Relaxed structures: Fm-3m TaN(100) on I4/mcm Cr5B3(112)

10 cells of TaN(100) on 2 of Cr5B3(112), with [011] along [11-1]; the film is strained by +0.4% and −1.5% in the plane and +0.6% along its normal. The learned potential PET-MAD placed the film on the substrate, for up to three pairs of terminations. DFT then relaxed up to 6 Å on each side of the interface, with the rest of the substrate held and the rest of the film rigid, and the same atoms of each slab alone.

The interface (48 B, 80 Cr, 60 N and 60 Ta atoms), relaxed in r2SCAN+rVV10:
248
Lattice="6.2281 0 0 0 15.2858 0 0 0 38.4" pbc="T T F"
B 4.266 1.076 6.976
B 4.266 2.751 6.975
B 4.266 8.719 6.976
B 4.266 10.394 6.975
Cr 2.36 1.913 7.076
Cr 2.36 9.556 7.076
B 1.188 0.098 7.216
B 1.188 3.731 7.219
B 1.188 7.741 7.216
B 1.188 11.374 7.219
Cr 0.005 1.912 7.265
Cr 0.005 9.555 7.265
B 4.806 5.733 7.694
B 4.806 13.376 7.694
Cr 3.174 4.392 7.824
Cr 3.174 7.074 7.826
Cr 3.174 12.035 7.824
Cr 3.174 14.717 7.826
Cr 0.836 5.734 8.055
Cr 0.836 13.377 8.055
Cr 5.489 3.856 8.309
Cr 5.489 7.611 8.306
Cr 5.489 11.499 8.309
Cr 5.489 15.254 8.306
Cr 3.937 1.911 8.956
Cr 3.937 9.554 8.956
Cr 1.57 0.623 9.213
Cr 1.569 3.197 9.212
Cr 1.57 8.266 9.213
Cr 1.569 10.84 9.212
B 6.052 1.911 9.314
B 6.052 9.554 9.314
Cr 4.668 5.732 9.845
Cr 4.668 13.375 9.845
B 3.522 3.832 9.972
B 0.379 4.83 9.959
B 0.379 6.633 9.958
B 3.522 7.633 9.972
B 3.522 11.475 9.972
B 0.379 12.473 9.959
B 0.379 14.276 9.958
B 3.522 15.276 9.972
Cr 2.344 5.733 10.126
Cr 2.344 13.376 10.126
B 0.915 1.911 10.739
B 0.915 9.554 10.739
Cr 5.463 0.575 10.848
Cr 5.462 3.245 10.849
Cr 5.463 8.218 10.848
Cr 5.462 10.888 10.849
Cr 3.075 1.912 11.101
Cr 3.075 9.555 11.101
Cr 1.541 3.83 11.508
Cr 1.541 7.636 11.509
Cr 1.541 11.473 11.508
Cr 1.541 15.278 11.509
Cr 0.034 5.732 11.899
Cr 0.034 13.375 11.899
Cr 3.847 4.422 12.116
Cr 3.847 7.042 12.116
Cr 3.847 12.065 12.116
Cr 3.847 14.685 12.116
B 2.157 5.732 12.287
B 2.157 13.375 12.287
Cr 0.771 1.911 12.847
Cr 0.771 9.554 12.847
B 5.825 0 12.999
B 2.711 1.009 12.999
B 2.711 2.813 12.999
B 5.825 3.821 12.999
B 5.825 7.643 12.999
B 2.711 8.652 12.999
B 2.711 10.456 12.999
B 5.825 11.464 12.999
Cr 4.662 1.91 13.142
Cr 4.648 9.554 13.187
B 3.262 5.739 13.7
B 3.262 13.368 13.701
Cr 1.571 4.418 13.862
Cr 1.577 7.052 13.895
Cr 1.577 12.056 13.895
Cr 1.571 14.689 13.863
Cr 5.38 5.726 14.08
Cr 5.379 13.382 14.081
Cr 3.906 3.824 14.473
Cr 3.888 7.66 14.519
Cr 3.888 11.448 14.52
Cr 3.904 15.283 14.476
Cr 2.367 1.91 14.88
Cr 2.373 9.553 14.961
Cr 6.195 0.62 15.213
Cr 6.194 3.201 15.213
Cr 6.211 8.266 15.178
Cr 6.209 10.842 15.176
B 4.519 1.909 15.303
B 4.512 9.553 15.377
Cr 3.11 5.72 15.825
Cr 3.109 13.387 15.826
B 1.943 0.017 15.913
B 1.945 3.807 15.906
B 5.078 4.78 16.015
B 5.085 6.635 15.964
B 5.083 12.474 15.967
B 5.078 14.327 16.017
Cr 0.758 5.647 16.111
B 1.925 7.626 16.114
B 1.924 11.482 16.112
Cr 0.756 13.463 16.109
Cr 3.822 0.597 16.759
Cr 3.825 3.22 16.758
B 5.526 1.905 16.95
Cr 3.931 8.178 16.909
B 5.561 9.554 16.948
Cr 3.931 10.927 16.91
Cr 1.455 1.918 17.068
Cr 1.447 9.554 17.265
Cr 0.054 7.622 17.533
Cr 0.053 11.485 17.531
Cr 4.631 5.768 17.747
Cr 4.632 13.347 17.75
Cr 5.875 3.787 18.022
Cr 2.201 4.197 18.035
Cr 2.217 14.905 18.048
Cr 5.879 0.042 18.063
B 0.527 5.625 18.115
B 0.529 13.485 18.112
Cr 2.242 6.747 18.167
Cr 2.241 12.359 18.16
Ta 3.869 1.921 18.968
Ta 4.188 8.002 19.534
Ta 4.194 11.108 19.537
Ta 1.001 1.947 19.68
N 5.561 0.425 19.925
N 2.539 0.473 19.903
N 5.501 3.34 19.87
N 2.542 3.404 19.902
Ta 4.02 4.935 20.057
Ta 0.934 8.163 20.097
Ta 0.937 10.951 20.072
Ta 3.977 14.171 20.061
Ta 0.934 5.016 20.213
N 2.536 6.633 20.194
N 2.741 9.558 20.209
N 5.496 9.557 20.233
N 2.557 12.448 20.206
Ta 0.979 14.075 20.207
N 5.551 6.595 20.445
N 5.565 12.531 20.438
Ta 5.618 0.512 22.035
Ta 5.616 3.339 22.033
Ta 2.437 0.357 22.056
Ta 2.397 3.446 22.056
Ta 2.417 9.515 22.241
N 3.979 1.915 22.329
Ta 2.509 6.524 22.331
Ta 5.678 9.574 22.347
N 4.002 4.865 22.365
N 0.862 7.935 22.428
N 4.032 8.077 22.41
N 4.011 11.027 22.413
N 0.925 11.168 22.411
Ta 2.56 12.633 22.362
N 0.848 14.142 22.445
N 4.067 14.25 22.369
N 0.958 1.905 22.527
N 0.847 4.982 22.456
Ta 5.396 6.455 22.476
Ta 5.432 12.625 22.468
N 2.529 0.391 24.369
N 5.498 0.428 24.372
N 2.517 3.431 24.37
N 5.499 3.399 24.362
N 2.274 6.457 24.494
N 5.396 9.55 24.515
N 2.643 9.564 24.463
N 2.282 12.649 24.505
Ta 3.986 1.916 24.633
Ta 0.886 4.773 24.65
Ta 4.022 5.059 24.636
N 5.755 6.498 24.581
Ta 3.994 7.861 24.62
Ta 0.922 10.908 24.647
Ta 4.011 11.25 24.622
N 5.771 12.622 24.578
Ta 4.034 14.048 24.634
Ta 0.887 14.345 24.649
Ta 0.911 1.907 24.663
Ta 0.923 8.202 24.659
Ta 2.435 0.385 26.666
Ta 5.549 0.385 26.666
Ta 2.435 3.442 26.666
Ta 5.549 3.442 26.666
Ta 2.435 6.499 26.666
Ta 5.549 6.499 26.666
Ta 2.435 9.556 26.666
Ta 5.549 9.556 26.666
Ta 2.435 12.613 26.666
Ta 5.549 12.613 26.666
N 0.871 1.913 26.884
N 3.985 1.913 26.884
N 0.871 4.97 26.884
N 3.985 4.97 26.884
N 0.871 8.027 26.884
N 3.985 8.027 26.884
N 0.871 11.084 26.884
N 3.985 11.084 26.884
N 0.871 14.142 26.884
N 3.985 14.142 26.884
N 2.491 0.391 28.887
N 5.605 0.391 28.887
N 2.491 3.448 28.887
N 5.605 3.448 28.887
N 2.491 6.505 28.887
N 5.605 6.505 28.887
N 2.491 9.562 28.887
N 5.605 9.562 28.887
N 2.491 12.619 28.887
N 5.605 12.619 28.887
Ta 0.931 1.917 29.142
Ta 4.046 1.917 29.142
Ta 0.931 4.974 29.142
Ta 4.046 4.974 29.142
Ta 0.931 8.031 29.142
Ta 4.046 8.031 29.142
Ta 0.931 11.088 29.142
Ta 4.046 11.088 29.142
Ta 0.931 14.146 29.142
Ta 4.046 14.146 29.142
Ta 2.439 0.377 31.071
Ta 5.553 0.377 31.071
Ta 2.439 3.434 31.071
Ta 5.553 3.434 31.071
Ta 2.439 6.491 31.071
Ta 5.553 6.491 31.071
Ta 2.439 9.548 31.071
Ta 5.553 9.548 31.071
Ta 2.439 12.605 31.071
Ta 5.553 12.605 31.071
N 0.884 1.908 31.436
N 3.998 1.908 31.436
N 0.884 4.965 31.436
N 3.998 4.965 31.436
N 0.884 8.023 31.436
N 3.998 8.023 31.436
N 0.884 11.08 31.436
N 3.998 11.08 31.436
N 0.884 14.137 31.436
N 3.998 14.137 31.436

The strained slab of Fm-3m TaN(100) alone (60 N and 60 Ta atoms), relaxed in r2SCAN+rVV10:
120
Lattice="6.2281 0 0 0 15.2858 0 0 0 25.6" pbc="T T F"
N 5.622 0.377 7.038
N 2.501 3.427 7.032
N 5.607 3.462 7.035
N 2.506 6.513 7.033
N 5.595 6.48 7.043
N 5.62 9.562 7.033
N 2.503 12.612 7.029
N 2.472 0.404 7.054
N 2.464 9.546 7.06
N 5.575 12.619 7.059
Ta 0.923 1.933 7.424
Ta 4.068 1.912 7.44
Ta 0.955 4.972 7.438
Ta 4.034 4.966 7.419
Ta 0.92 8.004 7.429
Ta 4.058 8.04 7.439
Ta 0.917 11.106 7.437
Ta 4.027 11.066 7.436
Ta 0.931 14.124 7.439
Ta 4.029 14.168 7.434
Ta 2.543 0.316 9.356
Ta 5.495 0.457 9.38
Ta 5.533 3.333 9.358
Ta 2.388 3.553 9.364
Ta 2.376 6.407 9.371
Ta 5.596 6.592 9.354
Ta 5.51 9.518 9.384
Ta 2.604 9.595 9.357
Ta 2.405 12.63 9.386
Ta 5.747 12.6 9.357
N 0.958 1.875 9.539
N 4.066 4.986 9.533
N 0.968 8.099 9.549
N 3.893 1.962 9.591
N 0.75 4.953 9.591
N 3.953 7.946 9.586
N 0.943 10.97 9.572
N 4.079 11.197 9.567
N 4.088 14.05 9.559
N 0.891 14.248 9.58
N 2.574 0.311 11.563
N 5.537 0.453 11.594
N 5.567 3.33 11.573
N 2.42 3.554 11.578
N 2.41 6.412 11.585
N 5.627 6.604 11.566
N 5.557 9.52 11.598
N 2.624 9.6 11.56
N 2.455 12.631 11.598
N 5.764 12.601 11.559
Ta 0.995 1.859 11.82
Ta 3.889 1.968 11.831
Ta 0.732 4.954 11.83
Ta 4.093 4.995 11.818
Ta 3.967 7.947 11.832
Ta 1.016 8.115 11.826
Ta 0.99 10.98 11.832
Ta 4.133 11.194 11.832
Ta 4.143 14.042 11.83
Ta 0.929 14.245 11.832
Ta 2.35 0.381 13.815
Ta 5.464 0.381 13.815
Ta 2.35 3.438 13.815
Ta 5.464 3.438 13.815
Ta 2.35 6.496 13.815
Ta 5.464 6.496 13.815
Ta 2.35 9.553 13.815
Ta 5.464 9.553 13.815
Ta 2.35 12.61 13.815
Ta 5.464 12.61 13.815
N 0.786 1.909 14.033
N 3.901 1.909 14.033
N 0.786 4.967 14.033
N 3.901 4.967 14.033
N 0.786 8.024 14.033
N 3.901 8.024 14.033
N 0.786 11.081 14.033
N 3.901 11.081 14.033
N 0.786 14.138 14.033
N 3.901 14.138 14.033
N 2.406 0.387 16.036
N 5.52 0.387 16.036
N 2.406 3.444 16.036
N 5.52 3.444 16.036
N 2.406 6.502 16.036
N 5.52 6.502 16.036
N 2.406 9.559 16.036
N 5.52 9.559 16.036
N 2.406 12.616 16.036
N 5.52 12.616 16.036
Ta 0.847 1.914 16.291
Ta 3.961 1.914 16.291
Ta 0.847 4.971 16.291
Ta 3.961 4.971 16.291
Ta 0.847 8.028 16.291
Ta 3.961 8.028 16.291
Ta 0.847 11.085 16.291
Ta 3.961 11.085 16.291
Ta 0.847 14.142 16.291
Ta 3.961 14.142 16.291
Ta 2.354 0.373 18.22
Ta 5.468 0.373 18.22
Ta 2.354 3.43 18.22
Ta 5.468 3.43 18.22
Ta 2.354 6.487 18.22
Ta 5.468 6.487 18.22
Ta 2.354 9.545 18.22
Ta 5.468 9.545 18.22
Ta 2.354 12.602 18.22
Ta 5.468 12.602 18.22
N 0.799 1.905 18.585
N 3.913 1.905 18.585
N 0.799 4.962 18.585
N 3.913 4.962 18.585
N 0.799 8.019 18.585
N 3.913 8.019 18.585
N 0.799 11.076 18.585
N 3.913 11.076 18.585
N 0.799 14.133 18.585
N 3.913 14.133 18.585

The interface (48 B, 80 Cr, 60 N and 60 Ta atoms), relaxed in r2SCAN+rVV10:
248
Lattice="6.2281 0 0 0 15.2858 0 0 0 38.4" pbc="T T F"
B 2.558 1.91 6.741
B 2.558 9.553 6.741
Cr 0.762 0.754 7.104
Cr 0.762 3.066 7.104
Cr 0.762 8.397 7.104
Cr 0.762 10.709 7.104
Cr 4.696 1.914 7.24
Cr 4.696 9.557 7.24
Cr 2.989 0.036 7.602
Cr 2.985 3.787 7.604
Cr 2.989 7.679 7.602
Cr 2.985 11.43 7.604
Cr 1.564 5.731 8.006
Cr 1.564 13.374 8.006
Cr 5.437 4.384 8.226
B 3.757 5.733 8.184
Cr 5.438 7.082 8.224
Cr 5.437 12.027 8.226
B 3.757 13.376 8.184
Cr 5.438 14.725 8.224
Cr 2.357 1.91 8.922
Cr 2.357 9.553 8.922
B 1.153 0.01 9.088
B 4.277 1.006 9.071
B 4.276 2.817 9.071
B 1.153 3.811 9.086
B 1.153 7.653 9.088
B 4.277 8.648 9.071
B 4.276 10.46 9.071
B 1.153 11.453 9.086
Cr 6.21 1.912 9.263
Cr 6.21 9.555 9.263
B 4.809 5.733 9.746
B 4.809 13.376 9.746
Cr 3.122 4.441 9.91
Cr 3.122 7.024 9.911
Cr 3.122 12.084 9.91
Cr 3.122 14.667 9.911
Cr 0.743 5.733 10.14
Cr 0.743 13.376 10.14
Cr 5.431 3.829 10.565
Cr 5.431 7.638 10.564
Cr 5.431 11.472 10.565
Cr 5.431 15.281 10.564
Cr 3.929 1.911 10.978
Cr 3.929 9.554 10.978
Cr 1.514 0.599 11.194
Cr 1.515 3.222 11.194
Cr 1.514 8.242 11.194
Cr 1.515 10.864 11.194
B 6.048 1.911 11.374
B 6.048 9.554 11.374
Cr 4.654 5.732 11.914
Cr 4.654 13.375 11.914
B 3.48 0 12.066
B 3.48 3.821 12.066
B 0.366 4.83 12.066
B 0.366 6.634 12.066
B 3.48 7.643 12.066
B 3.48 11.464 12.066
B 0.366 12.473 12.066
B 0.366 14.277 12.066
Cr 2.307 5.732 12.217
Cr 2.307 13.375 12.217
B 0.92 1.911 12.778
B 0.92 9.554 12.778
Cr 5.458 0.601 12.949
Cr 5.458 3.221 12.949
Cr 5.458 8.243 12.949
Cr 5.458 10.864 12.949
Cr 3.043 1.911 13.166
Cr 3.043 9.554 13.166
Cr 1.543 3.816 13.551
Cr 1.541 7.648 13.559
Cr 1.537 11.465 13.576
Cr 1.54 15.281 13.565
Cr 0.03 5.737 13.973
Cr 0.036 13.369 13.972
Cr 3.845 4.398 14.206
Cr 3.853 7.063 14.217
Cr 3.86 12.056 14.238
Cr 3.845 14.699 14.23
B 2.163 5.738 14.344
B 2.169 13.364 14.371
Cr 0.746 1.907 14.92
Cr 0.777 9.561 14.93
B 5.811 0.007 15.095
B 2.691 1.014 15.124
B 2.69 2.792 15.118
B 5.805 3.804 15.087
B 5.818 7.67 15.105
B 2.712 8.66 15.071
B 2.718 10.457 15.086
B 5.829 11.459 15.108
Cr 4.614 1.91 15.252
Cr 4.646 9.555 15.288
B 3.265 5.737 15.741
B 3.264 13.372 15.82
Cr 1.556 4.412 15.87
Cr 1.562 7.05 15.917
Cr 1.554 14.672 15.911
Cr 1.597 12.055 15.986
Cr 5.383 5.732 16.132
Cr 5.37 13.386 16.174
Cr 3.88 7.684 16.611
Cr 3.878 11.447 16.634
Cr 3.853 3.818 16.655
Cr 3.853 15.268 16.663
Cr 2.348 9.532 16.987
Cr 2.308 1.905 17.058
Cr 6.114 0.613 17.177
Cr 6.101 3.218 17.183
Cr 6.183 10.825 17.194
Cr 6.172 8.319 17.292
B 4.415 1.9 17.475
B 4.465 9.575 17.504
Cr 3.177 5.786 17.778
B 1.949 3.921 17.895
Cr 0.765 5.782 17.9
B 1.988 7.611 17.947
B 1.962 15.187 17.896
B 5.094 6.652 17.999
B 2.015 11.442 18.023
B 5.13 12.446 17.995
Cr 3.232 13.326 18.09
B 5.125 4.859 18.227
Cr 0.775 13.335 18.179
B 5.156 14.267 18.184
Ta 3.777 0.408 19.382
Ta 3.74 3.367 19.368
Ta 1.983 9.384 19.52
Ta 0.475 0.352 19.626
Ta 0.512 3.402 19.638
Ta 5.172 9.341 19.754
Ta 1.983 6.528 20.049
Ta 5.094 6.251 20.119
Ta 5.097 12.69 20.143
N 3.266 13.75 20.098
Ta 2.023 12.106 20.222
N 0.717 13.689 20.173
N 1.921 1.879 20.417
N 5.212 1.919 20.367
N 3.613 7.996 20.475
N 0.369 10.748 20.489
N 3.698 10.787 20.456
N 3.412 5.078 20.602
N 0.416 7.977 20.551
N 0.564 5.122 20.67
Ta 3.595 1.788 22.009
Ta 0.475 1.806 22.117
Ta 3.632 14.161 22.115
Ta 0.389 14.147 22.198
Ta 3.578 4.715 22.519
N 2.023 12.541 22.503
N 5.122 12.57 22.492
N 2.04 0.263 22.633
Ta 0.422 4.707 22.604
N 2.016 6.355 22.631
N 5.12 6.386 22.577
Ta 0.55 7.936 22.649
Ta 3.491 7.928 22.612
N 5.133 9.369 22.63
N 2.022 9.514 22.597
Ta 3.683 10.947 22.576
Ta 0.356 10.951 22.599
N 5.112 0.327 22.676
N 2.047 3.249 22.716
N 5.097 3.258 22.689
N 0.415 1.758 24.541
N 0.382 14.043 24.524
N 3.653 14.034 24.52
N 3.626 1.769 24.569
N 0.67 4.833 24.733
N 3.387 4.823 24.699
N 3.802 7.904 24.732
N 0.666 10.995 24.728
N 3.382 10.999 24.719
Ta 2.024 0.235 24.797
Ta 5.105 0.301 24.812
Ta 5.141 3.398 24.833
Ta 5.133 6.147 24.792
Ta 2.04 6.554 24.843
N 0.261 7.9 24.759
Ta 2.035 9.277 24.785
Ta 5.138 9.641 24.809
Ta 5.136 12.412 24.79
Ta 2.025 12.709 24.842
Ta 2.03 3.106 24.853
Ta 0.446 1.783 26.852
Ta 3.56 1.783 26.852
Ta 0.446 4.84 26.852
Ta 3.56 4.84 26.852
Ta 0.446 7.897 26.852
Ta 3.56 7.897 26.852
Ta 0.446 10.954 26.852
Ta 3.56 10.954 26.852
Ta 0.446 14.012 26.852
Ta 3.56 14.012 26.852
N 1.997 0.254 27.07
N 5.111 0.254 27.07
N 1.997 3.311 27.07
N 5.111 3.311 27.07
N 1.997 6.368 27.07
N 5.111 6.368 27.07
N 1.997 9.425 27.07
N 5.111 9.425 27.07
N 1.997 12.483 27.07
N 5.111 12.483 27.07
N 0.502 1.789 29.073
N 3.616 1.789 29.073
N 0.502 4.846 29.073
N 3.616 4.846 29.073
N 0.502 7.903 29.073
N 3.616 7.903 29.073
N 0.502 10.96 29.073
N 3.616 10.96 29.073
N 0.502 14.018 29.073
N 3.616 14.018 29.073
Ta 2.057 0.258 29.328
Ta 5.171 0.258 29.328
Ta 2.057 3.315 29.328
Ta 5.171 3.315 29.328
Ta 2.057 6.372 29.328
Ta 5.171 6.372 29.328
Ta 2.057 9.43 29.328
Ta 5.171 9.43 29.328
Ta 2.057 12.487 29.328
Ta 5.171 12.487 29.328
Ta 0.451 1.775 31.257
Ta 3.564 1.775 31.257
Ta 0.451 4.832 31.257
Ta 3.564 4.832 31.257
Ta 0.451 7.889 31.257
Ta 3.564 7.889 31.257
Ta 0.451 10.946 31.257
Ta 3.564 10.946 31.257
Ta 0.451 14.004 31.257
Ta 3.564 14.004 31.257
N 2.009 0.249 31.622
N 5.123 0.249 31.622
N 2.009 3.307 31.622
N 5.123 3.307 31.622
N 2.009 6.364 31.622
N 5.123 6.364 31.622
N 2.009 9.421 31.622
N 5.123 9.421 31.622
N 2.009 12.478 31.622
N 5.123 12.478 31.622
